Relaxed structures: amorphous Ta71Si24Al5 oxide

A learned potential made each cell by melting and quenching, and DFT then relaxed it at 0 K.

A cell of the glass, with its volume free (AlO68Si7Ta21), relaxed in r2SCAN+rVV10:
97
Lattice="11.3386 0 0 0 11.3386 0 0 0 11.3386" pbc="T T T"
O 6.735 5.183 0.073
O 5.07 7.667 0.149
O 4.477 10.623 0.082
Ta 0.615 9.003 0.56
O 9.992 5.053 0.785
Ta 3.4 3.878 0.882
Ta 3.267 7.257 0.873
O 0.128 10.821 0.868
O 11.156 2.337 0.982
O 7.58 7.837 1.04
O 1.473 4.447 1.114
O 5.183 3.294 1.2
O 8.008 2.71 1.277
O 1.395 7.511 1.431
O 10.132 8.472 1.64
O 2.857 2.261 1.682
Ta 6.897 3.976 1.654
O 3.769 5.63 1.679
Si 4.501 10.15 1.65
O 3.58 8.858 1.943
O 6.009 9.789 2.043
Si 9.76 5.053 2.43
O 3.918 0.018 2.549
Si 10.928 2.257 2.634
O 8.153 5.255 2.67
O 9.95 1.023 2.95
O 10.327 3.697 3.045
O 10.599 6.28 3.059
Si 10.127 7.815 3.17
Ta 2.754 1.3 3.31
Ta 7.042 8.826 3.295
O 0.997 2.09 3.412
O 8.3 10.289 3.361
O 6.321 3.904 3.626
O 6.267 7.015 3.557
O 8.67 7.796 3.835
O 11.208 8.718 3.952
O 6.904 1.334 4.19
O 1.869 11.145 4.225
Ta 8.731 0.57 4.391
O 4.008 2.156 4.396
Ta 6.982 5.631 4.695
O 6.22 9.416 4.878
Ta 5.77 2.581 5.054
Ta 0.799 9.906 5.074
O 9.208 2.257 5.187
O 8.52 4.825 5.369
O 2.293 8.69 5.393
O 10.561 11.108 5.464
O 5.689 4.52 5.727
O 8.059 10.976 5.969
Si 6.66 10.239 6.226
O 6.653 6.734 6.292
O 5.537 0.021 6.602
O 6.996 2.439 6.668
Ta 8.945 3.365 6.746
O 4.704 2.614 6.886
O 0.781 9.832 6.997
O 4.429 7.993 7.111
O 0.713 1.506 7.275
Ta 2.628 8.534 7.255
Ta 10.726 0.184 7.45
O 10.56 4.003 7.366
Si 6.012 7.697 7.437
O 6.756 9.141 7.421
O 9.481 1.64 7.665
Ta 5.846 4.157 7.737
O 7.704 4.491 7.887
O 2.002 6.925 7.91
O 1.946 4.007 7.965
Ta 5.646 1.277 8.111
Al 0.511 3.046 8.066
O 4.415 5.283 8.303
O 9.358 10.476 8.421
O 2.96 9.827 8.569
O 6.155 7.09 8.949
O 7.101 0.455 9.015
Ta 2.602 5.379 8.993
O 4.169 0.755 9.083
O 5.86 2.92 9.139
O 0.278 11.28 9.26
Si 8.487 11.181 9.576
O 0.154 2.725 9.861
O 0.74 5.318 9.944
O 8.461 7.229 10.093
Ta 3.114 10.923 10.159
O 3.238 3.985 10.404
O 9.427 0.817 10.493
O 2.888 6.68 10.492
O 10.822 8.519 10.518
O 8.091 10.018 10.685
Ta 11.311 0.897 10.827
Ta 6.619 6.908 10.813
O 2.009 0.844 10.91
O 2.206 9.342 11.006
Ta 0.12 4.203 11.249
Ta 9.009 8.515 11.267

A cell of the glass, with its volume free (AlO70Si8Ta21), relaxed in r2SCAN+rVV10:
100
Lattice="11.1905 0 0 0 11.1905 0 0 0 11.1905" pbc="T T T"
O 3.553 0.29 0.032
O 3.209 2.879 0.081
O 7.573 3.499 0.199
O 3.953 5.342 0.403
O 6.602 6.841 0.398
O 9.93 1.659 0.73
O 1.319 7.165 0.716
Ta 8.53 7.547 0.797
O 5.665 2.049 1.071
Ta 3.862 1.564 1.435
O 10.214 8.212 1.379
Si 4.101 8.346 1.442
Si 6.743 3.185 1.537
O 8.938 5.775 1.697
O 5.306 9.408 1.672
O 2.654 8.944 1.827
Ta 0.09 0.881 1.888
O 0.364 10.275 2.039
O 1.915 1.656 2.062
O 5.964 4.469 2.131
Ta 0.798 8.355 2.199
O 0.007 3.772 2.408
O 4.369 7.055 2.401
O 2.272 5.028 2.518
Ta 4.209 5.169 2.523
O 7.706 8.127 2.508
O 7.708 2.561 2.681
O 3.718 3.099 2.73
O 4.358 0.333 2.795
O 6.982 0.007 2.878
Si 5.549 10.442 2.901
O 9.57 0.618 3.038
Ta 10.134 5.291 3.017
O 0.212 6.601 3.034
Ta 1.74 3.318 3.168
Si 8.041 1.124 3.332
O 0.425 1.603 3.855
Si 7.775 7.727 4.067
O 1.209 8.626 4.094
O 8.899 6.522 4.212
O 5.44 9.703 4.34
O 4.168 5.081 4.415
O 6.376 7.095 4.698
O 10.033 4.481 4.787
O 8.318 1.387 4.941
O 1.925 3.628 5.009
Ta 10.218 1.109 5.095
O 8.251 8.828 5.14
O 10.383 10.579 5.642
O 3.835 0.421 5.84
Ta 1.509 8.017 5.837
O 10.586 7.606 5.915
Ta 3.3 4.594 6.046
O 2.06 6.249 5.988
Ta 9.596 5.905 6.084
O 3.192 8.831 6.057
Ta 4.78 9.951 6.076
O 7.723 5.557 6.335
Al 9.542 9.131 6.279
O 4.289 3.017 6.428
O 10.807 2.146 6.56
Ta 6.207 6.732 6.56
O 4.717 5.717 6.815
O 5.732 8.478 7.014
O 5.946 11.15 7.044
O 10.876 4.844 7.123
O 0.835 9.109 7.314
Ta 4.641 1.34 7.393
Ta 0.463 3.326 7.83
O 2.286 4.009 7.835
O 9.241 6.713 7.871
O 8.891 9.416 7.864
O 6.133 2.215 8.34
O 3.634 11.019 8.304
O 8.192 4.45 8.735
O 0.992 1.438 8.771
O 6.703 6.535 8.813
Si 0.892 8.758 8.888
O 3.587 2.133 8.951
Si 8.337 6.065 9.006
O 1.728 7.384 9.026
O 3.816 5.926 9.203
O 10.701 3.307 9.416
Si 9.352 9.421 9.399
O 8.614 1.776 9.519
Ta 7.299 3.05 9.542
O 10.667 8.463 9.559
Ta 2.449 0.428 9.675
O 1.681 9.908 9.704
O 10.014 10.882 9.704
Ta 3.48 3.898 9.767
O 5.496 4.243 9.958
Ta 10.486 1.446 10.109
O 1.771 4.76 10.26
Ta 5.411 6.213 10.369
O 8.896 6.373 10.455
Ta 2.368 6.506 10.553
O 8.352 8.96 10.61
O 4.077 7.763 11.047
O 0.888 0.849 11.183

A cell of the glass, with its volume free (Al2O72Si7Ta22), relaxed in r2SCAN+rVV10:
103
Lattice="11.5609 0 0 0 11.5609 0 0 0 11.5609" pbc="T T T"
O 6.449 1.285 0.086
O 10.92 2.035 0.129
O 5.294 4.895 0.209
O 9.8 9.316 0.246
O 0.775 11.081 0.509
Ta 5.861 11.05 0.673
O 3.077 7.956 0.823
Ta 9.054 4.568 0.916
Ta 2.541 11.43 0.905
O 2.503 3.516 0.979
O 7.707 10.423 0.954
O 7.555 5.639 1.508
Ta 11.477 1.033 1.64
O 4.65 0.681 1.832
Ta 5.618 5.329 1.927
O 5.348 9.711 1.959
O 9.958 6.005 2.072
Ta 9.365 9.575 2.095
O 1.75 1.12 2.17
O 5.137 7.126 2.153
O 10.274 11.334 2.238
O 9.013 3.327 2.27
O 2.841 10.155 2.31
O 0.916 5.268 2.441
O 8.156 8.09 2.402
O 5.862 3.399 2.52
Ta 3.896 8.579 2.575
Ta 2.338 4.019 2.829
O 3.784 5.075 2.778
O 10.826 8.488 2.764
O 11.174 2.368 3.027
Ta 0.417 6.972 3.138
Ta 4.99 1.931 3.196
O 2.076 7.7 3.196
Ta 8.466 6.477 3.275
O 3.311 2.495 3.664
O 6.772 5.678 3.825
O 8.55 10.245 3.775
Ta 9.686 3.062 4.119
O 9.523 4.945 4.312
O 6.002 1.163 4.541
O 4.254 8.629 4.543
O 9.024 1.216 4.579
O 1.932 4.36 4.806
O 7.692 3.257 4.938
O 0.176 6.493 4.918
O 8.696 7.373 4.956
Si 8.964 11.168 4.987
O 4.945 4.184 5.327
Al 6.626 4.668 5.259
O 11.011 3.17 5.54
O 10.263 10.694 5.818
Ta 7.319 1.637 5.993
Ta 0.283 4.806 5.971
O 3.389 6.406 6.204
O 7.794 11.333 6.156
Ta 3.405 4.48 6.41
Ta 4.083 8.18 6.354
O 7.312 5.454 6.686
Ta 9.212 6.879 6.705
O 3.231 2.533 7.019
O 5.944 2.098 7.131
O 10.403 5.478 7.075
O 5.615 7.343 7.07
O 10.247 8.344 7.056
O 2.384 8.736 7.086
O 8.633 2.302 7.241
O 1.538 4.688 7.287
O 4.815 9.755 7.469
Ta 10.223 10.238 7.694
Si 6.66 6.413 7.906
O 4.468 4.469 8.005
O 8.026 7.317 8.091
O 10.166 0.494 8.269
O 0.365 9.989 8.34
Ta 4.514 2.407 8.369
Si 1.765 9.236 8.498
Si 9.325 1.82 8.613
O 4.66 0.653 9.023
O 8.906 9.772 8.956
O 10.321 2.935 9.229
O 2.74 10.327 9.181
Ta 4.649 10.309 9.237
O 6.201 5.831 9.282
O 6.066 3.13 9.643
O 1.629 7.998 9.552
O 8.16 1.46 9.693
O 4.554 8.393 9.815
Al 4.99 4.751 9.962
O 3.716 3.266 10.05
O 3.489 5.779 10.22
O 1.138 3.388 10.281
O 6.366 10.348 10.371
Si 7.115 2.33 10.599
Si 11.133 3.243 10.581
Ta 3.153 7.498 10.59
Ta 8.191 9.42 10.723
O 7.653 7.788 10.865
Si 2.49 2.903 11.03
O 2.587 1.314 11.174
O 7.981 3.494 11.347
O 10.555 4.588 11.286
O 4.122 10.704 11.364

A cell of the glass, with its volume free (AlO70Si8Ta21), relaxed in r2SCAN+rVV10:
100
Lattice="11.4322 0 0 0 11.4322 0 0 0 11.4322" pbc="T T T"
O 6.855 4.211 0.022
O 11.287 5.683 0.426
O 9.967 1.415 0.556
Ta 9.765 6.755 0.631
O 6.447 7.463 0.565
Ta 2.097 3.043 0.672
Ta 5.568 9.157 0.989
O 6.693 10.692 0.992
O 10.746 10.461 1.198
O 8.925 8.599 1.266
O 4.001 10.261 1.515
Ta 7.028 1.043 1.576
O 2.789 1.627 1.623
O 5.237 1.587 1.554
O 3.474 4.257 1.602
O 8.594 5.493 1.644
O 0.743 3.689 1.777
Si 10.171 0.384 1.853
O 4.191 7.821 1.886
O 7.995 2.654 2.094
O 2.131 6.469 2.194
O 5.865 5.484 2.343
Ta 0.537 5.574 2.297
O 8.682 11.388 2.396
O 10.612 6.824 2.509
Ta 7.432 4.401 2.628
Ta 3.979 5.721 2.597
Ta 4.003 0.658 2.756
O 6.434 9.197 2.935
O 11.157 0.905 2.999
Ta 3.071 9.08 2.95
O 1.209 8.823 3.147
Ta 8.472 9.129 3.12
O 2.165 11.217 3.141
O 6.169 0.515 3.535
O 6.234 3.267 3.813
O 10.185 9.149 3.848
O 8.196 7.434 3.858
O 4.205 10.319 3.942
Si 0.909 0.399 4
O 3.985 1.735 4.245
O 8.215 4.895 4.29
O 3.78 5.078 4.296
O 0.682 5.197 4.255
O 3.453 7.882 4.346
Si 0.241 9.101 4.437
Ta 6.055 10.194 4.725
O 7.909 10.111 4.777
O 1.229 1.652 4.93
Si 8.538 6.318 4.996
O 0.476 10.607 4.978
Ta 5.815 2.038 5.082
O 10.049 6.336 5.534
O 0.591 8.007 5.575
O 5.506 8.717 5.794
Ta 0.462 6.069 5.865
O 5.352 0.12 5.969
O 7.465 1.883 6.062
O 2.281 3.664 6.117
O 5.056 3.294 6.292
O 5.006 6.287 6.25
O 7.628 6.666 6.281
Ta 3.577 8.017 6.334
Si 1.761 2.139 6.381
Ta 3.832 4.73 6.351
O 2.397 6.407 6.455
O 3.029 9.761 6.543
O 2.855 1.165 7.009
Al 3.902 11.237 7.067
O 9.498 3.39 7.278
O 0.509 2.339 7.403
O 0.132 5.002 7.411
Ta 6.266 7.369 7.397
Ta 8.176 2.081 7.845
Si 10.981 3.558 7.924
O 4.463 7.911 8.003
O 7.025 9.058 7.954
O 3.831 4.68 8.267
O 7.148 0.555 8.459
O 4.783 10.835 8.507
O 9.57 1.257 8.815
O 6.63 6.4 8.941
O 7.283 3.24 9.039
Ta 6.472 10.374 9.155
O 10.914 3.325 9.54
Si 3.997 4.372 9.847
O 4.921 3.022 10.104
O 11.008 11.011 10.07
Ta 10.835 1.505 10.286
O 8.243 10.103 10.267
Si 6.506 2.953 10.452
O 2.573 4.05 10.535
O 4.757 5.606 10.587
O 5.492 9.439 10.58
O 8.563 6.266 10.667
Ta 6.653 6.047 10.821
O 10.567 8.078 10.754
O 1.142 1.792 10.965
Ta 9.912 9.772 11.023
O 7.06 1.603 11.136
